Relaxed surfaces of Pb6IrO12 (R-3)

Miller indices refer to the conventional cell with roughly a = 9.9 Å, c = 9.4 Å. A slab's termination, or an adsorbate's site, needn't be the most stable one. Unless it was free, the lattice is the bulk crystal's, which may come from another functional.

A (02-21) slab (3 Ir, 36 O and 18 Pb atoms), relaxed in PBEsol:
57
Lattice="8.506 0 0 -2.7502 8.0491 0 0 0 26.5139" pbc="T T F"
Pb 2.331 7.457 7.264
O 5.691 3.248 8.238
O 3.469 5.827 8.314
O 0.625 6.494 8.279
Pb -0.375 4.434 8.396
O 6.665 0.589 8.674
Pb 5.544 7.001 8.664
O 4.18 1.008 8.761
O 1.42 3.579 9.44
Ir 5.688 1.978 9.487
O 1.063 0.587 9.76
Pb 3.023 4.828 10.113
O -0.997 5.777 10.13
Pb 0.24 7.661 10.056
O 7.254 2.924 10.268
O 4.636 3.294 10.625
O 4.794 6.104 10.708
O 5.451 0.974 11.113
Pb 0.782 2.271 11.062
Pb 6.362 4.684 11.539
O 1.858 6.071 11.629
O 2.733 0.581 11.998
O 2.418 3.577 12.236
Pb 3.886 7.464 12.292
O -0.076 0.995 12.623
O -0.09 4.09 12.563
Pb 4.175 2.097 12.674
O 6.019 6.322 13.183
O 5.492 3.694 13.331
Ir 1.503 5.008 13.257
Pb -1.169 7.919 13.84
O 5.832 0.972 13.891
O 3.095 5.926 13.951
Pb 7.625 2.552 14.222
O 0.588 6.439 14.278
O 3.023 1.386 14.516
O 1.148 3.945 14.885
Pb 5.15 5.332 14.975
O 0.305 0.993 15.401
Pb 2.224 7.745 15.452
O 6.718 3.911 15.806
O -1.63 6.722 15.889
O 4.258 7.092 16.246
O 4.002 4.239 16.384
Pb -0.018 5.188 16.401
Pb 2.765 2.355 16.458
O 4.693 1.38 16.754
Ir -2.682 8.038 17.027
O 1.585 6.437 17.073
O 1.575 0.958 17.753
O 7.596 1.378 17.84
Pb 5.967 3.014 17.85
Pb 3.38 5.582 18.118
O 2.38 3.522 18.235
O -0.463 4.189 18.2
O 5.821 6.768 18.276
Pb 0.674 2.559 19.25

A (0001) slab (4 Ir, 48 O and 24 Pb atoms), relaxed in PBEsol with the first 32 atoms held:
76
Lattice="9.8953 0 0 4.9477 8.5696 0 0 0 25.8497" pbc="T T F"
O 6.23 1.278 10.752
O 2.94 2.535 10.752
O 5.673 4.756 10.752
Pb 4.162 0.611 11.218
Pb 7.285 3.299 11.218
Pb 3.396 4.659 11.218
Ir 9.895 5.713 11.349
Pb 10.681 2.245 11.481
Pb 6.5 6.767 11.481
Pb 12.506 8.127 11.481
O 2.008 0.322 11.947
O 8.613 1.578 11.947
O 4.222 6.67 11.947
O 11.046 4.467 12.338
O 8.241 5.34 12.338
O 10.399 7.332 12.338
O 4.444 1.237 13.512
O 6.602 3.23 13.512
O 3.797 4.102 13.512
O 10.621 1.9 13.903
O 6.23 6.992 13.903
O 12.835 8.248 13.903
Pb 2.337 0.443 14.369
Pb 8.343 1.803 14.369
Pb 4.162 6.324 14.369
Ir 4.948 2.857 14.5
Pb 11.447 3.91 14.632
Pb 7.558 5.27 14.632
Pb 10.681 7.958 14.632
O 9.17 3.813 15.098
O 11.903 6.035 15.098
O 8.613 7.291 15.098
O 1.618 0.25 7.313
O 8.87 1.276 7.313
O 4.355 7.043 7.313
O 11.107 4.291 7.655
O 8.058 5.375 7.655
O 10.521 7.473 7.655
Pb 9.166 3.505 8.135
Pb 12.172 6.186 8.135
Pb 8.348 7.448 8.135
Pb 6.532 1.025 8.23
Pb 2.569 2.4 8.23
Pb 5.742 5.144 8.23
Ir 0 0 8.31
O 4.089 0.789 9
O 7.168 3.146 9
O 3.587 4.634 9
O 10.504 1.618 9.295
O 6.045 7.233 9.295
O 13.137 8.288 9.295
O 9.4 4.069 10.408
O 11.567 6.106 10.408
O 8.72 6.964 10.408
O 6.123 1.605 15.442
O 3.276 2.464 15.442
O 5.443 4.5 15.442
O 1.706 0.282 16.555
O 8.798 1.336 16.555
O 4.339 6.951 16.555
O 11.256 3.935 16.85
O 7.675 5.423 16.85
O 10.754 7.781 16.85
Ir 0 0 17.54
Pb 9.101 3.425 17.619
Pb 12.274 6.169 17.619
Pb 8.311 7.545 17.619
Pb 6.495 1.121 17.714
Pb 2.671 2.384 17.714
Pb 5.677 5.065 17.714
O 4.322 1.097 18.195
O 6.785 3.195 18.195
O 3.736 4.279 18.195
O 10.488 1.526 18.537
O 5.973 7.293 18.537
O 13.225 8.32 18.537

A (4-1-32) slab (5 Ir, 60 O and 30 Pb atoms), relaxed in PBEsol with the first 37 atoms held:
95
Lattice="6.5244 0 0 2.6059 19.2865 0 0 0 24.9006" pbc="T T F"
O 4.172 1.807 10.519
O 5.179 11.513 10.71
Pb 2.388 14.423 10.749
O 5.481 18.086 10.802
O 4.419 8.205 10.918
Pb 7.538 11.048 10.858
O 3.453 4.437 11.246
O 3.435 16.526 11.21
Pb 5.538 3.673 11.32
O 2.092 6.731 11.531
Pb 6.531 7.495 11.457
O 4.715 13.928 11.567
Pb 4.531 0.119 11.919
O 1.126 2.963 11.859
O 2.67 12.368 11.975
Pb 5.763 16.031 12.029
O 2.972 18.942 12.067
O 1.373 9.361 12.258
Ir 4.565 12.182 12.45
O 7.757 15.003 12.642
O 6.158 5.422 12.833
Pb 3.368 8.332 12.872
O 6.46 11.995 12.925
O 5.398 2.114 13.042
Pb 1.994 4.958 12.982
O 4.415 10.435 13.333
Pb 2.599 16.869 13.444
O 7.038 17.633 13.369
Pb 0.986 1.404 13.58
O 3.072 0.64 13.655
O 5.695 7.837 13.691
Pb 8.116 13.315 14.043
O 4.712 16.159 13.982
O 3.649 6.277 14.099
Pb 6.742 9.94 14.152
O 3.952 12.851 14.191
O 2.353 3.27 14.382
O 6.066 5.067 7.064
Pb 1.903 0.181 7.276
O 6.565 18.542 7.515
Pb 1.484 8.922 7.737
Pb 2.554 12.39 7.715
O 6.022 14.956 7.811
O 3.082 1.94 8.015
O 4.793 11.713 8
O 3.639 8.404 8.126
Pb 5.149 1.061 8.479
O 1.209 6.848 8.511
Ir 6.923 5.092 8.559
O 2.108 4.533 8.737
Pb 6.203 16.871 8.725
O 4.09 17.524 8.652
O 3.384 14.075 8.87
O 6.462 3.325 9.184
Pb 5.453 13.463 9.215
Pb 4.566 9.909 9.278
O 2.484 10.635 9.274
O 1.156 0.68 9.503
Pb 3.405 6.455 9.563
O 6.632 9.328 9.629
O 7.518 12.887 9.65
Pb 2.227 2.603 9.907
O 8.201 18.453 9.934
O 5.996 5.657 10.033
O 7.087 15.69 10.29
Ir 3.548 18.254 10.379
Ir 5.583 6.11 14.522
O 2.044 8.673 14.611
O 3.135 18.707 14.868
Pb 4.297 2.474 14.994
O 0.929 5.91 14.966
O 1.613 11.477 15.25
O 2.499 15.035 15.272
Pb 5.725 17.908 15.338
O 5.369 4.397 15.398
O 6.646 13.729 15.626
Pb 4.565 14.455 15.623
O 6.587 1.752 15.717
Pb 3.678 10.901 15.686
O 5.746 10.288 16.031
O 4.416 0.544 16.163
O 5.04 6.84 16.249
Pb 2.927 7.493 16.175
Ir 8.732 19.271 16.341
Pb 1.375 4.016 16.421
O 7.921 17.515 16.39
O 5.491 15.959 16.775
O 3.443 3.137 16.886
O 4.338 12.65 16.901
O 3.108 9.407 17.089
Pb 6.576 11.973 17.185
Pb 7.646 15.442 17.164
O 2.565 5.821 17.385
Pb 4.621 4.896 17.625
O 0.458 0.01 17.836

A (11-20) slab (3 Ir, 36 O and 18 Pb atoms), relaxed in PBEsol with the first 23 atoms held:
57
Lattice="6.5244 0 0 -1.9592 8.2773 0 0 0 28.9895" pbc="T T F"
O 2.092 3.127 11.555
Pb 3.368 5.189 11.884
Pb 0.218 7.226 12.158
O 3.453 1.012 12.487
O -0.829 5.185 12.841
Pb 5.538 0.394 12.943
O 2.212 6.659 13.212
O -0.366 2.671 13.344
Pb 1.994 2.349 13.71
O 1.126 0.061 13.769
O 3.649 4.055 13.991
Ir -0.98 4.139 14.495
O 0.916 4.222 14.998
O 3.439 8.216 15.22
Pb 2.572 5.928 15.28
O 4.931 5.606 15.645
O 2.353 1.619 15.777
Pb -0.973 7.883 16.047
O 5.394 3.093 16.149
O 1.112 7.265 16.503
Pb 4.347 1.051 16.832
Pb 1.198 3.088 17.105
O 2.473 5.151 17.434
Pb 1.24 3.008 7.33
O 2.357 5.406 7.685
Pb 4.398 4.519 8.029
O 0.243 1.098 8.202
O 3.125 2.534 8.37
O -1.318 6.719 8.687
Pb 0.972 6.473 8.809
O 0.173 4.131 8.944
O 2.655 8.088 9.401
Ir -1.928 8.271 9.654
O 1.92 0.11 10.144
Pb 3.614 1.703 10.241
O 4.438 3.917 10.385
O 5.919 1.483 10.789
O 1.27 5.741 10.88
Pb 0.023 3.731 11.081
O 4.464 7.237 11.286
O 0.102 1.04 17.703
Pb 4.542 4.547 17.908
O 3.296 2.536 18.11
O -1.354 6.794 18.201
O 0.127 4.36 18.605
Pb 0.951 6.574 18.748
O 2.645 8.167 18.845
Ir 6.493 0.006 19.335
O 1.91 0.19 19.589
O 4.392 4.146 20.046
Pb 3.593 1.805 20.18
O 5.883 1.558 20.303
O 1.44 5.743 20.619
O 4.322 7.179 20.787
Pb 0.167 3.759 20.96
O 2.208 2.871 21.305
Pb 3.326 5.269 21.66

A (21-31) slab (4 Ir, 48 O and 24 Pb atoms), relaxed in PBEsol with the first 34 atoms held:
76
Lattice="6.5244 0 0 2.9388 13.3654 0 0 0 25.893" pbc="T T F"
O 4.065 11.746 10.579
O 4.051 4.041 10.707
O 1.346 5.9 10.889
O 3.855 7.425 10.978
Pb 5.327 2.003 11.164
Pb 5.51 5.736 11.347
Pb 1.966 3.636 11.359
Ir 1.959 7.689 11.414
Pb 4.932 9.642 11.481
Pb 8.477 11.742 11.47
Pb 2.177 0.01 11.664
O 6.588 7.953 11.851
O 2.573 9.478 11.94
O 6.392 11.337 12.122
O 6.378 3.633 12.25
O 3.332 1.866 12.354
O 6.374 0.359 12.555
O 2.11 7.33 13.338
O 5.151 5.823 13.539
O 2.106 4.056 13.643
O 5.031 9.717 13.771
O 8.85 11.577 13.953
O 4.834 13.101 14.042
Pb 6.306 7.679 14.229
Pb 2.945 9.312 14.423
Pb 6.49 11.412 14.412
Ir 0 0 14.479
Pb 2.973 1.953 14.545
Pb 6.518 4.053 14.534
Pb 3.157 5.686 14.729
O 4.629 0.264 14.915
O 0.613 1.789 15.004
O 4.432 3.648 15.186
O 7.357 9.309 15.314
O 6.576 7.927 7.325
O 2.907 9.809 7.342
O 6.086 11.478 7.514
O 2.749 5.827 7.633
O 2.752 1.619 7.801
O 0.538 0.047 7.898
Pb 4.161 7.762 8.224
Pb 7.343 9.734 8.163
Pb 7.447 13.326 8.166
Pb 3.861 3.932 8.29
Pb 4.067 11.298 8.358
Pb 7.483 6.295 8.503
Ir 1.106 1.738 8.607
O 5.771 2.108 8.884
O 1.606 3.572 9.052
O 5.537 5.736 9.059
O 5.347 9.587 9.348
O 8.299 11.304 9.318
O 1.791 8.093 9.506
O 4.138 0.149 10.447
O 1.072 1.572 10.467
O 7.412 6.117 15.426
O 4.345 7.54 15.446
O 3.107 12.962 16.387
O 6.075 11.467 16.545
O 3.123 9.751 16.575
O 2.947 1.953 16.834
O 6.878 4.118 16.841
O 2.712 5.581 17.009
Ir 7.378 5.952 17.286
Pb 1 1.394 17.39
Pb 7.355 9.757 17.535
Pb 4.623 3.757 17.603
Pb 3.975 7.729 17.727
Pb 4.08 11.32 17.73
Pb 7.261 13.292 17.669
O 7.946 7.642 17.995
O 5.731 6.07 18.091
O 5.735 1.862 18.26
O 5.336 9.577 18.379
O 8.516 11.246 18.551
O 4.846 13.128 18.568

A (13-41) slab (5 Ir, 60 O and 30 Pb atoms), relaxed in PBEsol with the first 37 atoms held:
95
Lattice="8.506 0 0 -1.2474 13.6277 0 0 0 27.0037" pbc="T T F"
O 4.608 0.123 11.404
O -0.214 8.885 11.425
O 6.739 4.359 11.82
Pb 7.28 6.816 11.751
Pb 3.329 2.093 11.869
O 5.566 8.535 12.067
O 4.187 4.296 12.336
Pb 6.648 10.458 12.327
O -1.047 12.602 12.276
O 1.303 3.349 12.423
Pb 2.113 5.492 12.371
O 4.575 11.655 12.363
O 3.195 7.416 12.631
Pb 6.679 0.23 12.829
Pb 1.482 9.135 12.948
O 2.022 11.592 12.879
O 5.401 2.2 13.294
O 0.47 7.066 13.273
Ir 5.756 4.119 13.502
O 2.536 1.173 13.73
O 6.111 6.039 13.709
O -0.264 10.275 14.125
Pb 0.277 12.731 14.056
Pb 4.832 8.009 14.174
O 8.317 0.823 14.372
Pb 0.892 2.746 14.632
O 1.703 4.89 14.581
O 5.69 10.212 14.641
O 7.325 3.943 14.668
O 2.805 9.264 14.728
Pb 3.616 11.408 14.676
O 4.698 13.332 14.936
Pb -0.324 6.146 15.134
O 4.773 3.88 15.184
Pb 4.232 1.423 15.253
O 6.903 8.116 15.599
O 1.972 12.981 15.578
Pb 7.7 4.133 7.364
O 2.457 5.901 7.547
Pb 6.333 7.336 7.801
O 5.664 5.036 7.923
O 7.654 9.204 8.102
O -0.183 6.152 8.208
Pb 5.653 10.76 8.377
O 4.7 8.808 8.731
O 1.076 4.048 8.92
Ir 1.55 5.936 9.026
O 7.02 3.055 9.217
Pb 5.684 0.865 9.424
O 1.737 7.734 9.536
Pb 0.503 9.822 9.576
O 4.032 11.945 9.64
O 4.331 2.571 9.997
Pb 5.27 4.496 9.958
Pb -0.593 13.183 10.033
O 5.865 6.672 10.098
O 3.156 5.708 10.153
O 6.946 10.92 10.207
O 1.356 11.903 10.201
Pb 3.905 7.933 10.482
O 1.674 1.481 10.603
Pb 0.095 3.043 10.649
O 0.564 5.69 10.793
O 7.347 1.165 11.015
O 2.699 9.882 11.037
Ir 3.005 11.776 11.214
Ir 7.259 10.091 15.79
O 4.165 7.074 15.989
O -0.941 11.985 15.966
O 2.441 2.549 16.21
Pb 2.91 5.196 16.355
O 1.332 6.758 16.401
Pb 7.607 0.306 16.522
O 0.402 9.964 16.802
O 3.318 10.946 16.797
O 5.646 1.567 16.905
O -0.151 2.531 16.851
Pb 6.242 3.742 17.045
O 7.181 5.668 17.007
Pb 2.351 8.684 16.971
O 6.232 9.922 17.363
Pb 1.255 12.044 17.428
O 1.269 0.505 17.468
Pb 5.828 7.374 17.58
O 4.491 5.184 17.787
Ir 1.456 2.303 17.977
O 1.929 4.191 18.083
O 5.564 13.059 18.272
Pb 4.611 11.107 18.627
O 3.188 2.086 18.796
O 2.61 12.662 18.902
O 5.847 3.203 19.081
Pb 5.178 0.903 19.203
O 0.548 2.338 19.456
Pb 3.812 4.106 19.64

A (40-41) slab (5 Ir, 60 O and 30 Pb atoms), relaxed in PBEsol with the first 35 atoms held:
95
Lattice="9.8953 0 0 4.9477 12.9233 0 0 0 24.8428" pbc="T T F"
O 4.444 4.311 10.624
O 8.613 5.912 10.61
Pb 12.506 9.624 10.626
Pb 10.681 6.514 11.158
O 8.745 1.239 11.328
O 2.94 7.289 11.279
Pb 6.5 0.105 11.389
O 6.098 2.465 11.425
Pb 8.343 3.599 11.365
O 10.621 4.075 11.356
O 9.17 12.552 11.397
O 6.956 9.339 11.474
Pb 9.11 10.113 11.596
Pb 7.285 7.003 12.128
O 11.178 10.715 12.143
O 5.451 12.317 12.13
O 3.294 2.658 12.276
Ir 4.948 3.704 12.421
O 6.602 4.751 12.567
Pb 2.611 0.406 12.715
O 9.392 8.015 12.713
O 13.56 9.617 12.7
Pb 5.733 10.219 13.247
O 3.797 4.944 13.418
O 5.673 7.78 13.446
O 7.887 10.993 13.369
O 9.17 3.333 13.487
Pb 1.552 3.809 13.478
O 11.046 6.169 13.514
Pb 3.396 7.304 13.454
O 6.956 0.12 13.564
Pb 9.11 0.895 13.685
O 1.283 1.497 14.233
O 5.451 3.098 14.219
Pb 12.232 10.708 14.217
Pb 11.161 5.458 7.124
O 8.906 5.195 7.2
O 10.653 7.92 7.266
O 6.79 1.957 7.377
Pb 8.951 2.78 7.438
Pb 12.309 12.611 7.919
O 5.539 5.208 8.197
O 8.199 8.047 8.221
O 10.885 3.483 8.323
Ir 9.884 8.979 8.481
Pb 7.562 5.936 8.63
O 11.36 10.132 8.622
O 9.251 0.734 8.704
O 3.7 2.202 8.758
Pb 5.712 2.855 9.017
O 2.217 5.703 9.24
Pb 6.352 9.393 9.248
Pb 8.321 12.843 9.217
O 7.781 3.677 9.262
O 4.146 8.613 9.285
O 8.788 10.317 9.316
O 5.846 0.446 9.387
O 6.073 11.731 9.49
Pb 4.231 6.416 9.594
Pb 2.31 3.323 9.977
O 6.231 6.984 10.183
O 10.31 8.576 10.255
O 13.174 11.846 10.269
Ir 9.896 0.03 10.375
O 1.629 1.109 10.531
O 8.266 6.3 14.312
Ir 9.895 7.378 14.468
O 11.564 8.486 14.574
O 4.533 11.756 14.588
O 3.665 0.424 14.66
Pb 7.585 4.085 14.866
Pb 5.664 0.993 15.249
O 8.77 8.601 15.353
O 4.05 6.963 15.456
O 6.055 10.015 15.527
O 7.678 1.706 15.603
O 2.114 3.732 15.581
Pb 6.522 7.489 15.626
Pb 8.491 10.939 15.595
O 10.697 11.719 15.558
Pb 4.183 4.554 15.826
O 6.195 5.207 16.084
O 10.539 6.675 16.139
Pb 2.333 1.473 16.212
O 13.378 10.2 16.221
Ir 4.959 11.353 16.362
O 8.905 3.926 16.52
O 4.356 2.201 16.646
O 6.644 12.285 16.622
Pb 12.429 7.721 16.924
Pb 10.84 4.629 17.405
O 3.105 5.451 17.466
O 0.99 2.213 17.642
O 14.085 12.412 17.577
Pb 8.629 1.951 17.719
